Relaxed structures: P4/nmm SrHBr(001) on Pm-3m BaZrO3(100)

1 cell of SrHBr(001) on 1 of BaZrO3(100), with [010] along [010]; the film is strained by −0.4% and −0.4% in the plane and +0.7% along its normal. The learned potential PET-MAD placed the film on the substrate, for up to three pairs of terminations. DFT then relaxed up to 6 Å on each side of the interface, with the rest of the substrate held and the rest of the film rigid, and the same atoms of each slab alone.

The interface (5 Ba, 6 Br, 6 H, 15 O, 6 Sr and 5 Zr atoms), relaxed in r2SCAN+rVV10:
43
Lattice="4.1947 0 0 0 4.1947 0 0 0 56" pbc="T T F"
O 2.089 2.092 7.282
Ba 0.007 0.002 7.432
Zr 2.098 2.097 9.324
O 4.193 2.091 9.349
O 2.095 4.192 9.349
O 2.097 2.096 11.474
Ba 0 4.194 11.497
O 2.097 0 13.564
O 0 2.097 13.564
Zr 2.097 2.097 13.564
Ba 0 0 15.661
O 2.097 2.097 15.661
O 2.097 0 17.759
O 0 2.097 17.759
Zr 2.097 2.097 17.759
Ba 0 0 19.856
O 2.097 2.097 19.856
O 2.098 0.001 21.943
O 0.001 2.097 21.943
Zr 2.097 2.098 21.936
Ba 4.194 0.003 24.125
O 2.098 2.101 24.053
Zr 2.097 2.099 26.049
O 2.098 0.005 26.081
O 0.001 2.101 26.08
Br 2.098 2.131 29.025
Sr 0 0.036 30.121
H 2.097 0.036 31.493
H 0 2.133 31.493
Sr 2.097 2.134 32.855
Br 0 0.037 34.025
Br 2.097 2.135 36.237
Sr 0 0.037 37.408
H 2.097 0.037 38.779
H 0 2.135 38.779
Sr 2.097 2.135 40.151
Br 0 0.037 41.321
Br 2.097 2.135 43.534
Sr 4.188 0.039 44.719
H 2.094 0.038 46.077
H 4.193 2.139 46.077
Sr 2.096 2.137 47.424
Br 4.193 0.041 48.71

The strained slab of P4/nmm SrHBr(001) alone (6 Br, 6 H and 6 Sr atoms), relaxed in r2SCAN+rVV10:
18
Lattice="4.1947 0 0 0 4.1947 0 0 0 33.6" pbc="T T F"
Br 2.096 2.142 6.868
Sr 0 0.046 8.153
H 2.095 0.045 9.501
H 0 2.142 9.502
Sr 2.097 2.142 10.862
Br 4.194 0.042 12.047
Br 2.096 2.139 14.259
Sr 4.194 0.042 15.43
H 2.096 0.042 16.802
H 4.194 2.139 16.802
Sr 2.096 2.139 18.173
Br 4.194 0.042 19.344
Br 2.096 2.139 21.556
Sr 4.188 0.044 22.741
H 2.093 0.043 24.099
H 4.192 2.144 24.1
Sr 2.096 2.142 25.446
Br 4.192 0.046 26.732

The interface (5 Ba, 6 Br, 6 H, 15 O, 6 Sr and 5 Zr atoms), relaxed in r2SCAN+rVV10:
43
Lattice="4.1947 0 0 0 4.1947 0 0 0 56" pbc="T T F"
O 0.002 2.095 7.155
Zr 2.095 2.093 7.183
O 2.101 4.192 7.157
Ba 4.193 4.192 9.09
O 2.1 2.096 9.166
O 0.001 2.095 11.277
Zr 2.095 2.096 11.286
O 2.1 4.194 11.278
Ba 0 0 13.361
O 2.097 2.097 13.361
O 2.097 0 15.458
O 0 2.097 15.458
Zr 2.097 2.097 15.458
Ba 0 0 17.556
O 2.097 2.097 17.556
O 2.097 0 19.653
O 0 2.097 19.653
Zr 2.097 2.097 19.653
Ba 4.191 0.002 21.716
O 2.102 2.092 21.746
O 0.002 2.097 23.851
Zr 2.095 2.1 23.89
O 2.099 4.192 23.851
Ba 4.185 0.017 25.759
O 2.111 2.071 25.941
Br 0.051 4.045 29.102
Sr 2.148 1.949 30.241
H 0.051 1.947 31.607
H 2.149 4.044 31.607
Sr 0.052 4.042 32.969
Br 2.15 1.942 34.139
Br 0.053 4.04 36.351
Sr 2.15 1.942 37.522
H 0.053 1.942 38.893
H 2.15 4.04 38.893
Sr 0.053 4.04 40.265
Br 2.15 1.942 41.435
Br 0.053 4.04 43.648
Sr 2.144 1.944 44.832
H 0.049 1.943 46.191
H 2.148 4.044 46.191
Sr 0.052 4.042 47.538
Br 2.148 1.946 48.824
